Relaxed crystal structures

GdTiSi (P4/nmm), relaxed in r2SCAN+rVV10:
{"group": "P4/nmm", "origin": 2, "cell": {"a": 4.009, "c": 7.77}, "sites": [["Gd", "2c", 0.25, 0.25, 0.3531], ["Ti", "2a", 0.75, 0.25, 0], ["Si", "2c", 0.25, 0.25, 0.7711]]}

LaRhSi (P4/nmm), relaxed in r2SCAN+rVV10:
{"group": "P4/nmm", "origin": 2, "cell": {"a": 4.094, "c": 7.505}, "sites": [["La", "2c", 0.25, 0.25, 0.3247], ["Rh", "2a", 0.75, 0.25, 0], ["Si", "2c", 0.25, 0.25, 0.8256]]}

LaRhSi (P4/nmm), relaxed in r2SCAN:
{"group": "P4/nmm", "origin": 2, "cell": {"a": 4.076, "c": 7.967}, "sites": [["La", "2c", 0.25, 0.25, 0.3104], ["Rh", "2a", 0.75, 0.25, 0], ["Si", "2c", 0.25, 0.25, 0.8354]]}

LaIrSi (P4/nmm), relaxed in r2SCAN+rVV10:
{"group": "P4/nmm", "origin": 2, "cell": {"a": 4.084, "c": 7.746}, "sites": [["La", "2c", 0.25, 0.25, 0.3159], ["Ir", "2a", 0.75, 0.25, 0], ["Si", "2c", 0.25, 0.25, 0.829]]}

AcRhSi (P4/nmm), relaxed in r2SCAN+rVV10:
{"group": "P4/nmm", "origin": 2, "cell": {"a": 4.085, "c": 8.765}, "sites": [["Ac", "2c", 0.25, 0.25, 0.3045], ["Rh", "2a", 0.75, 0.25, 0], ["Si", "2c", 0.25, 0.25, 0.8559]]}

YRhSi (P4/nmm), relaxed in r2SCAN+rVV10:
{"group": "P4/nmm", "origin": 2, "cell": {"a": 4.036, "c": 6.86}, "sites": [["Y", "2c", 0.25, 0.25, 0.3307], ["Rh", "2a", 0.75, 0.25, 0], ["Si", "2c", 0.25, 0.25, 0.8006]]}

LaPtSi (P4/nmm), relaxed in r2SCAN+rVV10:
{"group": "P4/nmm", "origin": 2, "cell": {"a": 4.347, "c": 6.688}, "sites": [["La", "2c", 0.25, 0.25, 0.3491], ["Si", "2a", 0.75, 0.25, 0], ["Pt", "2c", 0.25, 0.25, 0.8259]]}

GdScSi (P4/nmm), relaxed in r2SCAN+rVV10:
{"group": "P4/nmm", "origin": 2, "cell": {"a": 4.241, "c": 7.67}, "sites": [["Gd", "2c", 0.25, 0.25, 0.3593], ["Sc", "2a", 0.75, 0.25, 0], ["Si", "2c", 0.25, 0.25, 0.7563]]}
